Relaxed structures: P42/mnm SnO2(100) on R-3 Y6WO12(01-12)

4 cells of SnO2(100) on 1 of Y6WO12(01-12), with [001] along [01-1-1]; the film is strained by +2.5% and +0.1% in the plane and −1.8% along its normal. The learned potential PET-MAD placed the film on the substrate, for up to three pairs of terminations. DFT then relaxed up to 6 Å on each side of the interface, with the rest of the substrate held and the rest of the film rigid, and the same atoms of each slab alone.

The interface (124 O, 32 Sn, 5 W and 30 Y atoms), relaxed in r2SCAN+rVV10:
191
Lattice="6.4185 0 0 0 9.7368 0 0 0 53.76" pbc="T T F"
O 6.116 1.258 6.649
Y 6.283 9.087 7.468
O 2.111 8.631 7.676
O 6.152 7.045 8.132
O 2.733 1.651 8.184
Y 0.535 2.374 8.159
Y 1.646 6.368 8.872
O 4.524 9.268 8.935
O 1.423 4.129 9.111
O 3.716 5.506 9.082
W 2.695 9.717 9.078
O 0.73 0.428 9.306
Y 3.487 3.418 9.532
O 5.558 2.807 9.853
Y 4.873 7.079 9.962
O 2.448 8.135 10.213
O 3.169 1.045 10.662
O 0.381 6.11 10.671
Y 5.491 0.79 10.961
Y 0.536 4.03 11.261
O 5.745 8.457 11.56
O 2.902 3.747 11.667
O 3.763 6.407 12.085
O 0.501 2.033 12.194
Y 1.268 7.479 12.161
Y 2.526 1.447 12.854
O 5.376 4.354 12.992
O 4.63 0.777 13.066
W 3.518 4.868 13.161
O 1.66 5.382 13.331
O 2.406 8.96 13.256
Y 4.51 8.29 13.468
O 0.095 7.718 14.105
Y 5.769 2.277 14.162
O 3.3 3.273 14.235
O 4.08 5.95 14.664
O 1.274 1.242 14.754
Y 0.039 5.698 15.021
Y 1.545 8.907 15.371
O 0.31 3.626 15.638
O 3.923 8.655 15.728
O 4.702 1.595 16.157
Y 2.234 2.592 16.23
O 1.489 6.888 16.287
Y 3.493 6.315 16.924
O 5.596 5.646 17.136
O 6.343 9.223 17.061
W 4.485 0 17.231
O 3.373 4.091 17.326
O 2.627 0.514 17.4
Y 5.477 3.422 17.538
O 1.062 2.849 18.174
Y 0.318 7.145 18.232
O 4.267 8.141 18.304
O 5.047 1.081 18.734
O 2.241 6.111 18.824
Y 1.006 0.83 19.09
Y 2.512 4.038 19.441
O 1.277 8.495 19.707
O 4.889 3.787 19.797
O 5.669 6.464 20.227
Y 3.2 7.46 20.299
O 2.456 2.019 20.357
Y 4.46 1.447 20.993
O 0.891 4.354 21.131
O 0.145 0.777 21.205
W 5.452 4.868 21.3
O 4.34 8.96 21.395
O 3.594 5.382 21.47
Y 0.025 8.29 21.607
Y 1.285 2.266 22.281
O 2.051 7.712 22.277
O 5.21 3.308 22.366
O 6.042 5.976 22.809
O 3.211 1.26 22.899
Y 1.997 5.718 23.198
Y 3.486 8.934 23.531
O 2.186 3.639 23.764
O 5.816 8.644 23.819
O 0.156 1.563 24.194
Y 4.11 2.647 24.449
O 3.391 6.924 24.651
Y 5.455 6.311 24.989
O 1.849 9.28 25.233
O 5.281 4.205 25.33
O 1.117 5.631 25.312
W 6.318 0.022 25.367
O 4.472 0.448 25.476
Y 0.915 3.381 25.553
O 2.832 2.696 26.254
Y 1.978 7.276 26.384
O 6.261 8.109 26.356
O 0.382 1.19 26.71
Y 2.787 0.729 27.009
O 3.037 8.487 27.939
O 1.501 6.345 28.548
O 4.618 1.626 28.661
O 4.79 6.287 28.654
O 1.663 1.506 28.854
Sn 3.179 7.226 29.485
Sn 6.334 2.137 29.615
Sn 6.352 7.044 29.602
Sn 3.164 2.356 29.894
O 4.835 3.336 30.534
O 1.478 3.38 30.479
O 1.508 8.141 30.49
O 4.798 8.186 30.49
O 3.15 5.702 31.028
O 6.352 0.791 31.088
O 6.368 5.713 31.119
O 3.165 0.806 31.157
Sn 1.551 4.779 31.983
Sn 4.758 4.788 31.982
Sn 1.544 9.551 31.977
Sn 4.763 9.55 32.005
O 3.156 3.773 32.852
O 6.363 3.828 32.925
O 3.148 8.642 32.907
O 6.368 8.667 32.933
O 1.546 1.365 33.371
O 4.762 1.362 33.385
O 1.554 6.251 33.397
O 4.754 6.259 33.392
Sn 3.154 2.29 34.316
Sn 6.363 2.29 34.316
Sn 3.154 7.158 34.316
Sn 6.363 7.158 34.316
O 1.549 3.178 35.275
O 4.758 3.178 35.275
O 1.549 8.046 35.275
O 4.758 8.046 35.275
O 3.154 0.742 35.687
O 6.363 0.742 35.687
O 3.154 5.61 35.687
O 6.363 5.61 35.687
Sn 1.549 4.724 36.647
Sn 4.759 4.724 36.647
Sn 1.549 9.593 36.647
Sn 4.759 9.593 36.647
O 3.154 3.835 37.605
O 6.364 3.835 37.605
O 3.154 8.704 37.605
O 6.364 8.704 37.605
O 1.549 1.403 38.021
O 4.759 1.403 38.021
O 1.549 6.271 38.021
O 4.759 6.271 38.021
Sn 3.154 2.29 38.981
Sn 6.363 2.29 38.981
Sn 3.154 7.158 38.981
Sn 6.363 7.158 38.981
O 1.549 3.178 39.94
O 4.758 3.178 39.94
O 1.549 8.046 39.94
O 4.758 8.046 39.94
O 3.154 0.742 40.352
O 6.363 0.742 40.352
O 3.154 5.61 40.352
O 6.363 5.61 40.352
Sn 1.549 4.724 41.312
Sn 4.759 4.724 41.312
Sn 1.549 9.593 41.312
Sn 4.759 9.593 41.312
O 3.154 3.819 42.252
O 6.364 3.819 42.252
O 3.154 8.687 42.252
O 6.364 8.687 42.252
O 1.549 1.377 42.708
O 4.758 1.377 42.708
O 1.549 6.246 42.708
O 4.758 6.246 42.708
Sn 3.153 2.295 43.642
Sn 6.362 2.295 43.642
Sn 3.153 7.163 43.642
Sn 6.362 7.163 43.642
O 1.548 3.238 44.557
O 4.757 3.238 44.557
O 1.548 8.106 44.557
O 4.757 8.106 44.557
O 3.151 0.889 45.12
O 6.36 0.889 45.12
O 3.151 5.757 45.12
O 6.36 5.757 45.12
Sn 1.545 4.668 46.003
Sn 4.755 4.668 46.003
Sn 1.545 9.536 46.003
Sn 4.755 9.536 46.003
O 3.15 4.099 47.049
O 6.36 4.099 47.049
O 3.15 8.967 47.049
O 6.36 8.967 47.049

The strained slab of P42/mnm SnO2(100) alone (64 O and 32 Sn atoms), relaxed in r2SCAN+rVV10:
96
Lattice="6.4185 0 0 0 9.7368 0 0 0 32" pbc="T T F"
O 1.541 1.635 6.778
O 4.75 1.635 6.778
O 1.541 6.504 6.778
O 4.75 6.504 6.778
Sn 3.146 2.216 7.819
Sn 6.355 2.216 7.818
Sn 3.146 7.085 7.819
Sn 6.355 7.085 7.819
O 1.541 3.318 8.694
O 4.751 3.318 8.694
O 1.541 8.187 8.694
O 4.75 8.187 8.694
O 3.146 0.796 9.264
O 6.355 0.796 9.264
O 3.146 5.665 9.264
O 6.355 5.665 9.264
Sn 1.541 4.716 10.176
Sn 4.75 4.716 10.176
Sn 1.541 9.585 10.176
Sn 4.75 9.585 10.176
O 3.146 3.797 11.107
O 6.355 3.797 11.107
O 3.146 8.665 11.107
O 6.355 8.665 11.107
O 1.541 1.371 11.562
O 4.75 1.371 11.562
O 1.541 6.24 11.562
O 4.75 6.24 11.562
Sn 3.146 2.279 12.501
Sn 6.355 2.279 12.501
Sn 3.146 7.147 12.501
Sn 6.355 7.147 12.501
O 1.541 3.167 13.46
O 4.75 3.167 13.46
O 1.541 8.035 13.46
O 4.75 8.035 13.46
O 3.146 0.731 13.872
O 6.355 0.731 13.872
O 3.146 5.599 13.872
O 6.355 5.599 13.872
Sn 1.541 4.713 14.832
Sn 4.75 4.713 14.832
Sn 1.541 9.582 14.832
Sn 4.75 9.582 14.832
O 3.146 3.824 15.79
O 6.355 3.824 15.79
O 3.146 8.693 15.79
O 6.355 8.693 15.79
O 1.541 1.392 16.206
O 4.751 1.392 16.206
O 1.541 6.26 16.206
O 4.751 6.26 16.206
Sn 3.146 2.279 17.166
Sn 6.355 2.279 17.166
Sn 3.146 7.147 17.166
Sn 6.355 7.147 17.166
O 1.541 3.167 18.125
O 4.75 3.167 18.125
O 1.541 8.035 18.125
O 4.75 8.035 18.125
O 3.146 0.731 18.537
O 6.355 0.731 18.537
O 3.146 5.599 18.537
O 6.355 5.599 18.537
Sn 1.541 4.713 19.497
Sn 4.75 4.713 19.497
Sn 1.541 9.582 19.497
Sn 4.75 9.582 19.497
O 3.146 3.808 20.436
O 6.356 3.808 20.436
O 3.146 8.676 20.436
O 6.356 8.676 20.436
O 1.541 1.366 20.893
O 4.75 1.366 20.893
O 1.541 6.235 20.893
O 4.75 6.235 20.893
Sn 3.145 2.284 21.827
Sn 6.354 2.284 21.827
Sn 3.145 7.152 21.827
Sn 6.354 7.152 21.827
O 1.54 3.227 22.742
O 4.749 3.227 22.742
O 1.54 8.095 22.742
O 4.749 8.095 22.742
O 3.143 0.878 23.305
O 6.352 0.878 23.305
O 3.143 5.746 23.305
O 6.352 5.746 23.305
Sn 1.537 4.657 24.188
Sn 4.746 4.657 24.188
Sn 1.537 9.525 24.188
Sn 4.746 9.525 24.188
O 3.142 4.088 25.234
O 6.351 4.088 25.234
O 3.142 8.956 25.234
O 6.351 8.956 25.234

The interface (124 O, 32 Sn, 5 W and 30 Y atoms), relaxed in r2SCAN+rVV10:
191
Lattice="6.4185 0 0 0 9.7368 0 0 0 53.76" pbc="T T F"
Y 4.757 5.492 6.878
O 5.141 3.493 7.129
O 2.298 8.449 7.522
O 6.058 6.76 7.747
O 2.605 1.571 7.815
Y 0.389 2.398 8.082
O 3.641 5.606 8.618
Y 1.548 6.46 8.688
W 2.592 9.689 8.802
O 1.448 4.049 8.892
O 4.447 9.332 8.955
Y 3.52 3.224 9.189
O 0.802 0.462 9.266
O 5.582 2.84 9.812
Y 4.769 7.244 9.838
O 2.404 8.078 10.056
O 3.182 1.252 10.408
O 0.284 6.129 10.434
Y 5.463 0.798 10.773
Y 0.582 4.056 11.118
O 2.951 3.86 11.408
O 5.742 8.454 11.382
O 3.769 6.449 11.874
O 0.52 2.073 12.043
Y 1.265 7.478 11.958
Y 2.526 1.447 12.646
O 5.376 4.354 12.784
O 4.63 0.777 12.858
W 3.518 4.868 12.953
O 2.406 8.96 13.048
O 1.66 5.382 13.123
Y 4.51 8.29 13.26
O 0.095 7.718 13.896
Y 5.769 2.277 13.954
O 3.3 3.273 14.027
O 1.274 1.242 14.546
O 4.08 5.95 14.456
Y 0.039 5.698 14.812
Y 1.545 8.907 15.163
O 0.31 3.626 15.43
O 3.923 8.655 15.519
O 4.702 1.595 15.949
Y 2.234 2.592 16.022
O 1.489 6.888 16.079
Y 3.493 6.315 16.716
O 5.596 5.646 16.928
O 6.343 9.223 16.853
W 4.485 0 17.023
O 3.373 4.091 17.117
O 2.627 0.514 17.192
Y 5.477 3.422 17.33
O 1.062 2.849 17.966
Y 0.318 7.145 18.023
O 4.267 8.141 18.096
O 5.047 1.081 18.526
O 2.241 6.111 18.616
Y 1.006 0.83 18.882
Y 2.512 4.038 19.233
O 1.277 8.495 19.499
O 4.889 3.787 19.589
O 5.669 6.464 20.019
O 2.456 2.019 20.149
Y 3.2 7.46 20.091
Y 4.46 1.447 20.785
O 0.891 4.354 20.923
O 0.145 0.777 20.997
W 5.452 4.868 21.092
O 4.34 8.96 21.187
O 3.594 5.382 21.262
Y 0.025 8.29 21.399
O 2.044 7.696 22.031
Y 1.267 2.274 22.087
O 5.225 3.294 22.167
O 6.047 5.938 22.624
O 3.202 1.282 22.651
Y 2.01 5.723 22.978
Y 3.489 8.958 23.295
O 2.162 3.655 23.542
O 5.803 8.603 23.648
O 0.104 1.698 24.151
Y 4.168 2.524 24.169
O 3.417 6.935 24.328
Y 5.491 6.475 24.765
O 1.704 9.336 24.805
O 4.507 0.412 25.163
O 1.144 5.69 25.209
W 6.321 0.039 25.286
Y 0.944 3.358 25.367
O 5.205 4.256 25.367
O 2.901 2.756 25.887
Y 2.083 7.472 26.053
O 6.285 8.118 26.152
O 0.271 1.145 26.857
Y 3.851 4.162 27.057
O 3.596 6.271 27.227
O 5.038 2.89 28.32
O 1.821 7.953 28.279
O 2.042 3.007 28.357
O 5.162 8.139 28.59
Sn 0.342 1.986 28.882
Sn 3.534 7.093 29.09
Sn 0.283 7.126 29.27
Sn 3.508 2.013 29.384
O 1.868 0.919 29.906
O 5.129 5.831 29.858
O 1.903 5.932 29.908
O 5.169 0.98 29.954
O 0.315 3.486 30.535
O 3.523 3.524 30.672
O 3.469 8.396 30.706
O 0.339 8.359 30.824
Sn 1.889 4.52 31.433
Sn 5.153 4.505 31.45
Sn 5.116 9.361 31.497
Sn 1.907 9.396 31.57
O 3.525 0.676 32.34
O 3.519 5.492 32.349
O 0.291 0.621 32.412
O 0.309 5.498 32.358
O 1.907 3.032 32.894
O 5.126 3.037 32.907
O 5.111 7.913 32.942
O 1.918 7.926 32.98
Sn 0.306 2.103 33.824
Sn 3.516 2.103 33.824
Sn 0.306 6.971 33.824
Sn 3.516 6.971 33.824
O 1.91 1.215 34.784
O 5.12 1.215 34.784
O 1.91 6.083 34.784
O 5.12 6.083 34.784
O 0.306 3.651 35.196
O 3.515 3.651 35.196
O 0.306 8.519 35.196
O 3.515 8.519 35.196
Sn 1.911 4.536 36.156
Sn 5.12 4.536 36.156
Sn 1.911 9.405 36.156
Sn 5.12 9.405 36.156
O 0.307 0.557 37.114
O 3.516 0.557 37.114
O 0.307 5.426 37.114
O 3.516 5.426 37.114
O 1.911 2.99 37.529
O 5.12 2.99 37.529
O 1.911 7.858 37.529
O 5.12 7.858 37.529
Sn 0.306 2.103 38.489
Sn 3.516 2.103 38.489
Sn 0.306 6.971 38.489
Sn 3.516 6.971 38.489
O 1.91 1.215 39.449
O 5.12 1.215 39.449
O 1.91 6.083 39.449
O 5.12 6.083 39.449
O 0.306 3.651 39.86
O 3.515 3.651 39.86
O 0.306 8.519 39.86
O 3.515 8.519 39.86
Sn 1.911 4.536 40.821
Sn 5.12 4.536 40.821
Sn 1.911 9.405 40.821
Sn 5.12 9.405 40.821
O 0.307 0.573 41.76
O 3.516 0.573 41.76
O 0.307 5.442 41.76
O 3.516 5.442 41.76
O 1.91 3.015 42.216
O 5.12 3.015 42.216
O 1.91 7.883 42.216
O 5.12 7.883 42.216
Sn 0.305 2.097 43.15
Sn 3.515 2.097 43.15
Sn 0.305 6.966 43.15
Sn 3.515 6.966 43.15
O 1.91 1.155 44.066
O 5.119 1.155 44.066
O 1.91 6.023 44.066
O 5.119 6.023 44.066
O 0.304 3.504 44.629
O 3.513 3.504 44.629
O 0.304 8.372 44.629
O 3.513 8.372 44.629
Sn 1.907 4.593 45.511
Sn 5.116 4.593 45.511
Sn 1.907 9.461 45.511
Sn 5.116 9.461 45.511
O 0.303 0.294 46.557
O 3.512 0.294 46.557
O 0.303 5.162 46.557
O 3.512 5.162 46.557
